Relaxed structures from a DFT study of S substituting for Al at the coincidence interface of RhAl(110) with O-terminated α-quartz SiO2(0001)

They can include metastable forms and reference structures, such as a clean host or a free molecule. Learned potentials proposed many of the starting structures, and made any amorphous part.

A periodic cell (Al60O72Rh61SSi30), relaxed in r2SCAN with the first 38 atoms held:
224
Lattice="0 8.4245 0 -14.8926 0 0 0.5693 0.2004 23.4122" pbc="T T T"
Al -10.177 3.389 0.026
Al -4.3 7.672 0.021
Rh -2.67 1.131 0.125
Al -13.15 7.569 0.123
Rh -14.691 1.071 0.217
Rh -8.863 1.084 0.192
Rh -11.723 1.167 0.22
Rh -5.828 1.233 0.186
Rh -11.788 5.259 0.218
Rh -14.634 5.407 0.199
Rh -8.808 5.444 0.193
Rh -5.75 5.397 0.224
Rh -2.781 5.425 0.198
Si -7.641 7.001 20.704
Si -2.621 7.114 20.727
Si -10.2 2.523 20.787
Si -0.187 2.791 20.788
Si -5.125 2.963 20.756
Si -12.622 6.789 20.821
O -1.437 8.027 21.31
O -3.936 3.695 21.536
O -11.61 2.44 21.59
O -14.025 6.661 21.62
O -8.972 6.839 21.62
O -6.437 7.47 21.654
O -1.427 2.673 21.831
O -6.325 2.757 21.832
O -9.073 2.814 21.922
O -14.063 3.468 21.922
O -3.625 6.866 21.979
O -11.574 7.216 22.04
Al -0.347 7.653 22.608
Al -12.498 3.417 22.828
Al -9.851 7.687 22.899
Al -3.614 3.521 23.243
Al -6.742 3.625 23.315
Al -0.682 3.595 23.274
Al -6.664 7.776 23.361
Al -1.29 1.238 2.144
Al -7.281 1.256 2.133
Al -4.257 1.265 2.082
Rh -2.771 3.337 2.111
Rh -14.698 3.363 2.13
Rh -8.724 3.367 2.149
Rh -5.758 3.364 2.147
Al -7.258 5.477 2.122
Al -4.263 5.463 2.148
Al -1.298 5.468 2.115
Al -10.232 1.247 2.173
Al -13.211 1.259 2.17
Rh -11.718 3.343 2.182
Al -13.207 5.448 2.191
Al -10.239 5.473 2.161
Rh -14.71 7.54 2.19
Rh -11.693 7.565 2.18
Rh -8.738 7.577 2.177
Rh -5.758 7.591 2.154
Rh -2.789 7.593 2.161
Rh -5.758 1.258 4.242
Al -13.22 3.359 4.218
Al -10.237 3.364 4.214
Al -7.236 3.366 4.211
Al -4.272 3.356 4.188
Al -1.287 3.359 4.187
Rh -5.76 5.478 4.242
Rh -2.778 5.461 4.24
Al -13.21 7.573 4.212
Al -10.22 7.578 4.233
Al -7.263 7.58 4.201
Al -4.258 7.583 4.199
Al -1.305 7.571 4.224
Rh -14.701 1.253 4.258
Rh -11.722 1.26 4.281
Rh -8.741 1.281 4.271
Rh -2.784 1.27 4.254
Rh -14.706 5.468 4.274
Rh -11.722 5.476 4.274
Rh -8.739 5.465 4.255
Rh -14.71 3.369 6.326
Rh -11.732 3.379 6.326
Rh -8.746 3.384 6.323
Rh -5.758 3.372 6.308
Rh -2.789 3.365 6.303
Al -7.253 5.475 6.347
Al -4.263 5.464 6.337
Rh -14.699 7.581 6.325
Rh -11.726 7.588 6.335
Rh -8.741 7.582 6.308
Rh -5.77 7.562 6.295
Rh -2.788 7.578 6.323
Al -13.217 1.263 6.374
Al -10.232 1.265 6.379
Al -7.238 1.262 6.363
Al -4.283 1.261 6.359
Al -1.299 1.259 6.369
Al -13.217 5.479 6.375
Al -10.243 5.481 6.354
Al -1.304 5.47 6.37
Rh -11.729 1.285 8.423
Rh -8.768 1.262 8.399
Rh -5.733 1.257 8.395
Rh -2.783 1.264 8.411
Rh 0.205 1.257 8.435
Al -7.258 3.315 8.407
Al -13.229 3.377 8.435
Al -10.249 3.375 8.425
Al -1.333 3.353 8.431
Rh -5.76 5.433 8.407
Rh -11.729 5.477 8.446
Rh -8.756 5.494 8.389
Rh -2.801 5.468 8.404
Rh 0.192 5.49 8.424
Al -10.25 7.591 8.44
Al -7.265 7.618 8.42
Al -4.326 7.569 8.394
Al -1.259 7.603 8.445
Al -4.262 3.354 8.458
Al -13.219 7.591 8.458
Rh -2.801 7.492 10.347
Rh -11.74 3.297 10.389
Rh -8.69 3.419 10.424
Rh 0.109 3.405 10.352
Al -7.268 5.447 10.421
Rh -11.759 7.611 10.389
Rh -8.777 7.57 10.376
Rh -5.79 7.683 10.356
Rh -5.827 3.305 10.499
Rh -2.808 3.446 10.478
Rh 0.205 7.496 10.48
Al -10.226 1.352 10.628
Rh -1.361 1.239 10.702
Al -13.22 5.451 10.713
Al -10.188 5.482 10.661
Al -4.328 5.514 10.73
Al -1.312 5.465 10.734
Al -4.123 1.214 10.78
Al -13.296 1.284 10.768
O -7.023 6.375 11.902
O -9.487 0.481 11.995
O -12.6 4.539 12.142
S -7.371 3.048 12.187
O -10.424 5.879 12.376
O -13.397 1.58 12.492
Al -1.695 7.58 12.526
O -4.252 1.425 12.625
O -4.777 5.281 12.579
O -1.407 5.752 12.6
Al -4.445 3.393 12.777
O -2.691 3.53 12.979
O -0.088 7.966 13.023
O -7.378 1.619 13.063
Si -11.463 4.989 13.234
Si -6.029 6.175 13.167
Si -8.743 0.753 13.405
O -5.414 7.635 13.484
Si -13.956 0.629 13.644
Si -1.759 4.609 13.711
Si -4.348 0.337 13.815
O -10.648 3.78 13.934
O -2.877 7.896 14.039
O -8.206 7.857 14.111
O -5.251 3.417 14.284
O -0.436 3.931 14.334
O -9.759 1.434 14.439
O -12.244 5.716 14.44
O -12.718 8.288 14.359
O -6.883 5.71 14.471
O 0.114 1.4 14.81
O -2.488 5.428 14.918
Si -10.348 2.756 15.136
O -4.648 1.06 15.202
Si -7.761 6.839 15.271
Si -12.647 6.993 15.311
Si -0.328 2.783 15.48
Si -2.793 6.902 15.455
Si -5.291 2.525 15.579
O -11.72 2.419 15.921
O -9.099 6.337 16.021
O -14.086 6.742 16.005
O -6.798 2.33 16.107
O -1.794 2.595 16.136
O -4.231 6.929 16.125
O -9.264 3.289 16.218
O -6.794 7.533 16.361
O -1.656 7.499 16.402
O -11.569 7.217 16.479
O -14.146 3.213 16.606
O -4.346 3.163 16.724
Si -12.656 2.894 17.144
Si -7.908 3.008 17.056
Si -10.117 6.977 17.115
Si -0.237 7.191 17.139
Si -5.412 7.343 17.169
Si -2.858 2.967 17.298
O -7.374 4.419 17.627
O -9.605 8.42 17.613
O -12.064 4.24 17.804
O -5.076 0.323 17.883
O 0.236 8.512 17.934
O -2.434 4.362 17.984
O -0.398 6 18.203
O -5.517 6.148 18.237
O -12.676 1.744 18.282
O -8.144 2.02 18.311
O -2.876 1.759 18.372
O -10.226 5.997 18.397
Si -6.45 4.973 18.835
Si -8.861 0.694 18.863
Si -13.633 0.687 19.035
Si -3.994 0.769 19.003
Si -11.157 4.83 18.999
Si -1.344 4.969 18.999
O -5.55 3.787 19.433
O -3.28 7.826 19.451
O -7.819 8.082 19.505
O -0.405 3.777 19.55
O -10.238 3.705 19.68
O -12.727 7.943 19.694
O -9.914 1.127 20.021
O -7.366 5.561 20.019
O -12.148 5.417 20.146
O 0.44 1.426 20.217
O -4.704 1.477 20.25
O -2.066 5.678 20.235

A slab (Al60O72Rh61SSi30, net moment 0.1 μB), relaxed in r2SCAN with the first 38 atoms held:
224
Lattice="0 8.4245 0 -14.8926 0 0 0 0 36.87" pbc="T T F"
Si -5.125 2.963 15.341
Si -7.641 7.001 15.289
Si -2.621 7.114 15.312
Si -10.2 2.523 15.372
Si -0.187 2.791 15.373
Si -12.622 6.789 15.406
O -1.437 8.027 15.895
O -3.936 3.695 16.121
O -11.61 2.44 16.175
O -14.025 6.661 16.205
O -8.972 6.839 16.205
O -6.437 7.47 16.239
O -1.427 2.673 16.416
O -6.325 2.757 16.416
O -9.073 2.814 16.507
O -14.063 3.468 16.507
O -3.625 6.866 16.564
O -11.574 7.216 16.624
Al -0.347 7.653 17.193
Al -12.498 3.417 17.413
Al -9.851 7.687 17.483
Al -3.614 3.521 17.828
Al -6.742 3.625 17.899
Al -0.682 3.595 17.859
Al -6.664 7.776 17.946
Al -9.608 3.59 18.023
Al -3.731 7.873 18.018
Rh -2.101 1.332 18.122
Al -12.581 7.77 18.12
Rh -14.122 1.272 18.214
Rh -8.294 1.284 18.189
Rh -11.154 1.368 18.217
Rh -5.258 1.433 18.183
Rh -11.219 5.459 18.215
Rh -14.065 5.607 18.196
Rh -8.239 5.644 18.19
Rh -5.18 5.597 18.221
Rh -2.212 5.625 18.195
O -2.748 1.036 6.498
O -8.439 1.5 6.645
O -6.135 5.41 6.628
O -11.154 5.582 6.606
O -4.1 1.055 6.682
O -13.624 1.513 6.816
O -1.946 4.702 6.778
O -10.154 6.41 7.567
O -5.233 6.355 7.576
O -12.614 2.353 7.749
O -7.538 2.224 7.77
Si -8.527 0.997 8.18
Si -3.43 1.279 8.244
Si -6.109 5.15 8.224
Si -11.075 5.219 8.18
Si -2.045 4.264 8.331
Si -13.467 1.124 8.382
O -2.78 2.786 8.406
O -10.401 3.881 8.716
O -7.963 8.016 8.658
O -12.765 8.184 8.82
O -2.747 8.321 8.808
O -5.371 3.91 8.883
O -9.788 1.351 9.119
O -0.624 3.973 9.095
O -2.641 5.585 9.11
O -4.756 1.387 9.22
O -7.346 5.526 9.182
O -12.265 5.624 9.19
O -14.658 1.446 9.415
Si -10.3 2.715 9.815
Si -7.878 6.906 9.822
Si -2.874 7.041 9.807
Si -12.751 6.986 9.907
Si -5.294 2.707 9.957
Si -0.334 2.789 10.14
O -11.738 2.402 10.496
O -9.327 6.581 10.476
O -14.214 6.783 10.521
O -4.344 6.965 10.496
O -6.757 2.419 10.594
O -1.681 2.394 10.93
O -9.271 3.175 10.969
O -1.808 7.322 11.014
O -6.887 7.451 10.974
O -4.261 3.161 11.122
O -11.75 7.338 11.13
O -14.118 3.273 11.21
Si -5.421 7.315 11.644
Si -12.656 2.884 11.743
Si -7.829 2.985 11.664
Si -10.259 7.104 11.69
Si -0.361 7.159 11.691
Si -2.863 2.932 11.886
O -9.689 0.086 12.223
O -7.355 4.411 12.238
O -5.077 0.289 12.391
O -12.022 4.199 12.415
O -14.749 0.049 12.515
O -2.446 4.347 12.542
O -12.724 1.697 12.84
O -0.383 5.97 12.782
O -5.463 6.132 12.752
O -7.978 1.952 12.9
O -10.267 6.045 12.926
O -3.006 1.811 13.03
Si -8.834 0.704 13.44
Si -6.4 4.995 13.406
Si -13.699 0.651 13.589
Si -4.081 0.746 13.584
Si -11.129 4.848 13.581
Si -1.36 4.96 13.559
O -5.506 3.806 14.016
O -0.426 3.775 14.144
O -3.324 7.839 14.069
O -7.843 8.046 14.074
O -10.203 3.737 14.289
O -12.768 7.931 14.273
O -9.878 1.15 14.602
O -7.311 5.573 14.606
O -12.121 5.423 14.739
O -14.468 1.421 14.797
O -4.811 1.446 14.835
O -2.077 5.683 14.8
Al -0.719 1.443 20.144
Al -6.704 1.459 20.132
Al -3.684 1.47 20.082
Rh -2.199 3.541 20.119
Rh -14.127 3.567 20.135
Al -6.683 5.681 20.122
Al -3.69 5.667 20.149
Al -0.728 5.673 20.113
Al -9.66 1.449 20.169
Al -12.64 1.463 20.169
Rh -11.143 3.545 20.185
Rh -8.148 3.574 20.155
Rh -5.183 3.569 20.158
Al -12.633 5.65 20.189
Al -9.665 5.677 20.159
Rh -14.138 7.744 20.191
Rh -11.119 7.767 20.182
Rh -8.16 7.779 20.181
Rh -5.184 7.796 20.159
Rh -2.219 7.8 20.171
Al -12.641 3.561 22.228
Al -9.658 3.568 22.223
Al -6.659 3.571 22.224
Al -3.693 3.564 22.211
Al -0.713 3.564 22.201
Rh -2.206 5.666 22.249
Al -12.636 7.777 22.218
Al -9.637 7.78 22.239
Al -6.681 7.788 22.219
Al -3.687 7.793 22.214
Al -0.73 7.779 22.233
Rh -14.127 1.458 22.262
Rh -11.145 1.46 22.283
Rh -8.162 1.481 22.269
Rh -5.178 1.467 22.255
Rh -2.209 1.48 22.267
Rh -14.132 5.672 22.271
Rh -11.141 5.676 22.273
Rh -8.157 5.671 22.268
Rh -5.185 5.689 22.256
Rh -14.128 3.573 24.341
Rh -11.142 3.578 24.344
Rh -8.161 3.575 24.347
Rh -5.183 3.578 24.34
Rh -2.206 3.578 24.345
Al -12.634 5.679 24.349
Al -3.698 5.682 24.343
Rh -14.122 7.789 24.336
Rh -11.136 7.784 24.34
Rh -8.162 7.794 24.343
Rh -5.189 7.793 24.338
Rh -2.214 7.79 24.339
Al -12.642 1.467 24.368
Al -9.654 1.472 24.362
Al -6.662 1.473 24.356
Al -3.68 1.474 24.384
Al -0.73 1.47 24.377
Al -9.646 5.678 24.356
Al -6.677 5.682 24.353
Al -0.721 5.681 24.359
Rh -14.125 1.458 26.435
Rh -11.136 1.471 26.416
Rh -8.163 1.471 26.415
Rh -5.186 1.476 26.432
Rh -14.104 5.695 26.398
Rh -11.135 5.679 26.412
Rh -8.167 5.683 26.414
Rh -5.196 5.683 26.403
Rh -2.22 5.685 26.393
Al -12.604 7.792 26.447
Rh -2.199 1.466 26.488
Al -12.633 3.574 26.459
Al -9.654 3.576 26.478
Al -6.682 3.579 26.48
Al -3.702 3.576 26.48
Al -0.719 3.563 26.498
Al -9.654 7.788 26.476
Al -6.683 7.79 26.47
Al -3.72 7.793 26.464
Al -0.716 7.808 26.476
Rh -14.082 3.65 28.446
Rh -11.153 3.555 28.467
Rh -8.18 3.571 28.474
Rh -5.212 3.589 28.468
Rh -2.256 3.726 28.5
Rh -14.088 7.707 28.466
Rh -2.209 7.687 28.48
Rh -11.141 7.792 28.468
Rh -8.174 7.785 28.468
Rh -5.223 7.787 28.466
Al -12.724 1.457 28.637
Al -9.661 1.466 28.623
Al -6.697 1.472 28.626
Al -12.586 5.671 28.635
Al -9.667 5.675 28.625
Al -6.695 5.678 28.625
Al -3.751 5.715 28.624
Al -0.706 5.657 28.552
Al -3.718 1.406 28.68
Rh -0.651 1.525 28.942
S -2.323 2.315 30.299
Al -0.676 7.993 30.328

A slab (Al60O72Rh61SSi30, net moment 1.9 μB), relaxed in r2SCAN with the first 38 atoms held:
224
Lattice="0 8.4245 0 -14.8926 0 0 0 0 36.87" pbc="T T F"
Si -5.125 2.963 15.341
Si -7.641 7.001 15.289
Si -2.621 7.114 15.312
Si -10.2 2.523 15.372
Si -0.187 2.791 15.373
Si -12.622 6.789 15.406
O -1.437 8.027 15.895
O -3.936 3.695 16.121
O -11.61 2.44 16.175
O -14.025 6.661 16.205
O -8.972 6.839 16.205
O -6.437 7.47 16.239
O -1.427 2.673 16.416
O -6.325 2.757 16.416
O -9.073 2.814 16.507
O -14.063 3.468 16.507
O -3.625 6.866 16.564
O -11.574 7.216 16.624
Al -0.347 7.653 17.193
Al -12.498 3.417 17.413
Al -9.851 7.687 17.483
Al -3.614 3.521 17.828
Al -6.742 3.625 17.899
Al -0.682 3.595 17.859
Al -6.664 7.776 17.946
Al -9.608 3.59 18.023
Al -3.731 7.873 18.018
Rh -2.101 1.332 18.122
Al -12.581 7.77 18.12
Rh -14.122 1.272 18.214
Rh -8.294 1.284 18.189
Rh -11.154 1.368 18.217
Rh -5.258 1.433 18.183
Rh -11.219 5.459 18.215
Rh -14.065 5.607 18.196
Rh -8.239 5.644 18.19
Rh -5.18 5.597 18.221
Rh -2.212 5.625 18.195
O -2.748 1.039 6.5
O -8.437 1.501 6.645
O -6.131 5.412 6.63
O -11.154 5.581 6.605
O -4.101 1.057 6.681
O -13.622 1.513 6.815
O -1.945 4.701 6.778
O -10.154 6.41 7.565
O -5.23 6.355 7.58
O -12.613 2.354 7.748
O -7.536 2.225 7.771
Si -8.526 0.998 8.18
Si -3.43 1.28 8.244
Si -11.075 5.219 8.179
Si -6.108 5.15 8.226
Si -2.046 4.265 8.332
Si -13.467 1.125 8.381
O -2.781 2.788 8.407
O -10.401 3.882 8.715
O -7.963 8.016 8.658
O -12.764 8.185 8.82
O -2.747 8.323 8.808
O -5.372 3.91 8.885
O -9.788 1.352 9.118
O -0.625 3.975 9.096
O -2.642 5.587 9.11
O -4.756 1.387 9.219
O -7.346 5.527 9.182
O -12.264 5.625 9.189
O -14.658 1.447 9.414
Si -10.3 2.715 9.815
Si -7.878 6.906 9.822
Si -2.874 7.043 9.807
Si -12.751 6.987 9.906
Si -5.294 2.706 9.957
Si -0.334 2.79 10.14
O -11.738 2.402 10.496
O -9.327 6.582 10.475
O -14.214 6.783 10.52
O -4.344 6.967 10.496
O -6.758 2.418 10.594
O -1.681 2.393 10.929
O -9.271 3.176 10.969
O -1.808 7.323 11.014
O -6.887 7.452 10.974
O -4.261 3.16 11.122
O -11.75 7.338 11.13
O -14.117 3.273 11.21
Si -5.421 7.316 11.644
Si -12.656 2.884 11.742
Si -7.829 2.985 11.664
Si -10.259 7.104 11.69
Si -0.361 7.159 11.69
Si -2.863 2.931 11.886
O -9.689 0.086 12.223
O -7.354 4.411 12.238
O -5.077 0.29 12.392
O -12.022 4.199 12.415
O -14.749 0.049 12.515
O -2.446 4.347 12.542
O -12.723 1.697 12.839
O -0.383 5.97 12.782
O -5.463 6.132 12.751
O -7.978 1.952 12.901
O -10.267 6.045 12.926
O -3.005 1.81 13.031
Si -8.834 0.704 13.44
Si -6.4 4.995 13.406
Si -13.698 0.651 13.589
Si -4.081 0.746 13.585
Si -11.129 4.848 13.581
Si -1.36 4.96 13.558
O -5.506 3.806 14.016
O -0.426 3.776 14.144
O -3.325 7.839 14.069
O -7.843 8.046 14.074
O -10.203 3.737 14.289
O -12.768 7.931 14.273
O -9.879 1.15 14.602
O -7.311 5.573 14.606
O -12.121 5.423 14.739
O -14.468 1.421 14.796
O -4.811 1.446 14.836
O -2.077 5.683 14.799
Al -0.718 1.442 20.143
Al -6.706 1.459 20.133
Al -3.686 1.469 20.081
Rh -2.198 3.539 20.115
Rh -14.125 3.568 20.134
Al -6.683 5.68 20.123
Al -3.691 5.665 20.148
Al -0.727 5.671 20.113
Al -9.659 1.45 20.172
Al -12.637 1.463 20.168
Rh -11.14 3.546 20.188
Rh -8.149 3.574 20.158
Rh -5.185 3.567 20.156
Al -12.631 5.65 20.189
Al -9.665 5.677 20.161
Rh -14.135 7.743 20.189
Rh -11.118 7.768 20.184
Rh -8.162 7.78 20.183
Rh -5.186 7.795 20.158
Rh -2.22 7.799 20.168
Al -12.639 3.563 22.23
Al -9.658 3.569 22.23
Al -6.659 3.57 22.228
Al -3.694 3.562 22.206
Al -0.712 3.564 22.198
Rh -2.206 5.662 22.242
Al -12.633 7.777 22.218
Al -9.638 7.782 22.246
Al -6.683 7.787 22.22
Al -3.688 7.79 22.21
Al -0.728 7.777 22.227
Rh -14.124 1.459 22.256
Rh -11.144 1.462 22.288
Rh -8.163 1.482 22.275
Rh -5.181 1.465 22.253
Rh -2.209 1.479 22.26
Rh -14.129 5.672 22.269
Rh -11.139 5.677 22.278
Rh -8.158 5.673 22.271
Rh -5.186 5.685 22.254
Rh -14.128 3.576 24.338
Rh -5.181 3.573 24.338
Rh -2.209 3.576 24.337
Al -3.695 5.678 24.342
Rh -14.12 7.789 24.328
Rh -11.138 7.787 24.35
Rh -5.189 7.79 24.335
Rh -2.213 7.783 24.324
Al -12.642 1.472 24.37
Al -9.656 1.476 24.373
Al -6.655 1.475 24.366
Al -3.689 1.471 24.371
Al -0.73 1.469 24.36
Rh -11.142 3.582 24.354
Rh -8.161 3.578 24.354
Al -12.636 5.681 24.355
Al -9.646 5.681 24.364
Al -6.677 5.682 24.351
Al -0.719 5.678 24.353
Rh -8.161 7.798 24.351
Rh -14.135 1.461 26.414
Rh -11.144 1.477 26.43
Rh -8.159 1.478 26.423
Rh -14.105 5.699 26.401
Rh -11.139 5.685 26.422
Rh -8.168 5.69 26.424
Rh -5.202 5.668 26.392
Rh -2.204 5.68 26.389
Al -3.716 7.788 26.449
Rh -5.172 1.491 26.452
Rh -2.21 1.461 26.451
Al -12.642 3.578 26.474
Al -9.652 3.581 26.489
Al -6.672 3.58 26.483
Al -3.69 3.58 26.493
Al -0.727 3.558 26.493
Al -12.616 7.797 26.456
Al -9.655 7.794 26.485
Al -6.672 7.795 26.469
Al -0.713 7.806 26.458
Rh -5.213 7.8 28.449
Rh -11.152 3.567 28.475
Rh -8.154 3.579 28.481
Rh -14.115 3.674 28.455
Rh -5.158 3.672 28.543
Rh -2.268 3.731 28.53
Rh -14.109 7.706 28.467
Rh -2.186 7.682 28.461
Rh -11.149 7.808 28.475
Rh -8.159 7.801 28.473
Al -12.772 1.479 28.633
Al -9.652 1.475 28.613
Al -6.651 1.494 28.624
Al -12.6 5.683 28.643
Al -9.665 5.694 28.618
Al -6.671 5.693 28.633
Al -0.705 5.66 28.602
Al -3.74 5.76 28.595
Al -3.562 1.328 28.714
Rh -0.661 1.53 28.816
S -3.665 2.92 30.29
Al -0.72 8.17 30.329

A slab (Al60O72Rh61SSi30, net moment 1.9 μB), relaxed in r2SCAN with the first 38 atoms held:
224
Lattice="0 8.4245 0 -14.8926 0 0 0 0 36.87" pbc="T T F"
Si -5.125 2.963 15.341
Si -7.641 7.001 15.289
Si -2.621 7.114 15.312
Si -10.2 2.523 15.372
Si -0.187 2.791 15.373
Si -12.622 6.789 15.406
O -1.437 8.027 15.895
O -3.936 3.695 16.121
O -11.61 2.44 16.175
O -14.025 6.661 16.205
O -8.972 6.839 16.205
O -6.437 7.47 16.239
O -1.427 2.673 16.416
O -6.325 2.757 16.416
O -9.073 2.814 16.507
O -14.063 3.468 16.507
O -3.625 6.866 16.564
O -11.574 7.216 16.624
Al -0.347 7.653 17.193
Al -12.498 3.417 17.413
Al -9.851 7.687 17.483
Al -3.614 3.521 17.828
Al -6.742 3.625 17.899
Al -0.682 3.595 17.859
Al -6.664 7.776 17.946
Al -9.608 3.59 18.023
Al -3.731 7.873 18.018
Rh -2.101 1.332 18.122
Al -12.581 7.77 18.12
Rh -14.122 1.272 18.214
Rh -8.294 1.284 18.189
Rh -11.154 1.368 18.217
Rh -5.258 1.433 18.183
Rh -11.219 5.459 18.215
Rh -14.065 5.607 18.196
Rh -8.239 5.644 18.19
Rh -5.18 5.597 18.221
Rh -2.212 5.625 18.195
O -2.749 1.038 6.5
O -8.439 1.5 6.645
O -6.134 5.409 6.628
O -11.153 5.582 6.606
O -4.102 1.057 6.682
O -13.624 1.513 6.815
O -1.945 4.701 6.778
O -10.153 6.41 7.567
O -5.232 6.354 7.576
O -12.614 2.353 7.749
O -7.537 2.225 7.77
Si -8.526 0.997 8.18
Si -3.429 1.279 8.244
Si -6.109 5.149 8.224
Si -11.075 5.219 8.18
Si -2.045 4.264 8.331
Si -13.467 1.124 8.382
O -2.78 2.787 8.407
O -10.401 3.881 8.715
O -7.963 8.016 8.657
O -12.765 8.184 8.82
O -2.747 8.322 8.807
O -5.371 3.909 8.884
O -9.788 1.351 9.118
O -0.625 3.973 9.095
O -2.641 5.586 9.11
O -4.756 1.387 9.22
O -7.346 5.526 9.182
O -12.264 5.624 9.189
O -14.658 1.446 9.415
Si -10.3 2.715 9.815
Si -7.878 6.906 9.821
Si -2.874 7.042 9.807
Si -12.75 6.986 9.906
Si -5.294 2.706 9.957
Si -0.334 2.789 10.14
O -11.738 2.402 10.496
O -9.327 6.581 10.475
O -14.213 6.782 10.521
O -4.344 6.966 10.496
O -6.757 2.419 10.594
O -1.681 2.393 10.93
O -9.271 3.176 10.968
O -1.808 7.322 11.014
O -6.887 7.451 10.974
O -4.261 3.16 11.122
O -11.749 7.338 11.129
O -14.118 3.273 11.21
Si -5.421 7.315 11.644
Si -12.655 2.884 11.743
Si -7.829 2.985 11.664
Si -10.259 7.104 11.689
Si -0.36 7.159 11.69
Si -2.863 2.931 11.886
O -9.689 0.086 12.223
O -7.354 4.411 12.237
O -5.077 0.289 12.391
O -12.023 4.199 12.416
O -14.748 0.049 12.514
O -2.446 4.347 12.542
O -12.723 1.697 12.84
O -0.383 5.97 12.782
O -5.463 6.132 12.751
O -7.978 1.952 12.9
O -10.267 6.045 12.926
O -3.006 1.811 13.031
Si -8.834 0.704 13.44
Si -6.4 4.995 13.406
Si -13.698 0.651 13.589
Si -4.081 0.746 13.585
Si -11.129 4.848 13.581
Si -1.36 4.96 13.558
O -5.506 3.806 14.016
O -0.426 3.776 14.144
O -3.325 7.839 14.069
O -7.843 8.046 14.074
O -10.203 3.737 14.289
O -12.768 7.931 14.273
O -9.879 1.15 14.602
O -7.311 5.573 14.606
O -12.12 5.423 14.739
O -14.468 1.421 14.796
O -4.812 1.446 14.835
O -2.077 5.683 14.8
Al -0.717 1.444 20.141
Al -6.706 1.46 20.132
Al -3.685 1.472 20.079
Rh -2.198 3.545 20.117
Rh -14.124 3.568 20.134
Al -6.683 5.682 20.124
Al -3.691 5.669 20.149
Al -0.727 5.674 20.113
Al -9.66 1.449 20.17
Al -12.637 1.463 20.166
Rh -11.14 3.546 20.188
Rh -8.149 3.574 20.158
Rh -5.186 3.572 20.156
Al -12.631 5.65 20.19
Al -9.664 5.676 20.162
Rh -14.135 7.743 20.189
Rh -11.118 7.767 20.184
Rh -8.162 7.779 20.183
Rh -5.186 7.798 20.159
Rh -2.22 7.8 20.169
Rh -5.181 1.47 22.25
Al -12.638 3.561 22.229
Al -9.658 3.567 22.23
Al -6.66 3.573 22.228
Al -3.695 3.568 22.205
Al -0.711 3.567 22.196
Rh -2.206 5.668 22.248
Al -12.632 7.775 22.218
Al -9.638 7.779 22.246
Al -6.684 7.787 22.219
Al -3.688 7.792 22.21
Al -0.727 7.778 22.227
Rh -14.122 1.457 22.254
Rh -11.144 1.46 22.288
Rh -8.165 1.48 22.271
Rh -2.209 1.484 22.256
Rh -14.13 5.672 22.271
Rh -11.139 5.675 22.279
Rh -8.157 5.671 22.274
Rh -5.187 5.692 22.258
Al -0.72 1.471 24.347
Rh -14.125 3.574 24.335
Rh -5.182 3.587 24.336
Rh -2.209 3.584 24.334
Al -3.698 5.681 24.349
Rh -14.119 7.786 24.33
Rh -5.189 7.79 24.336
Rh -2.212 7.79 24.327
Al -12.641 1.467 24.372
Al -9.657 1.47 24.373
Al -6.666 1.474 24.351
Al -3.689 1.475 24.36
Rh -11.142 3.575 24.355
Rh -8.161 3.573 24.354
Al -12.636 5.677 24.354
Al -9.644 5.676 24.365
Al -6.668 5.681 24.368
Al -0.727 5.679 24.365
Rh -11.138 7.783 24.351
Rh -8.161 7.792 24.351
Rh -14.129 1.453 26.422
Rh -11.145 1.467 26.436
Rh -8.167 1.467 26.424
Rh -5.197 1.49 26.403
Rh -2.181 1.475 26.419
Rh -14.111 5.69 26.399
Rh -11.137 5.674 26.419
Rh -8.161 5.678 26.424
Rh -5.177 5.665 26.442
Rh -2.23 5.685 26.417
Al -3.721 7.8 26.445
Al -12.641 3.57 26.476
Al -9.651 3.571 26.49
Al -6.673 3.575 26.486
Al -3.691 3.569 26.482
Al -0.717 3.565 26.474
Al -12.615 7.787 26.459
Al -9.654 7.783 26.487
Al -6.674 7.786 26.47
Al -0.709 7.8 26.457
Rh -2.196 7.71 28.444
Rh -5.213 7.805 28.449
Rh -11.151 3.548 28.479
Rh -5.139 3.451 28.536
Rh -8.153 3.573 28.484
Rh -2.271 3.577 28.514
Rh -14.123 3.664 28.451
Rh -14.104 7.67 28.475
Rh -11.15 7.789 28.477
Rh -8.16 7.776 28.476
Al -3.586 1.385 28.592
Al -12.771 1.461 28.637
Al -9.652 1.454 28.62
Al -6.68 1.46 28.636
Al -0.745 5.637 28.575
Al -12.6 5.658 28.636
Al -9.665 5.674 28.615
Al -6.65 5.662 28.618
Al -3.733 5.806 28.748
Rh -0.661 1.489 28.824
S -3.731 4.216 30.325
Al -0.738 8.116 30.332
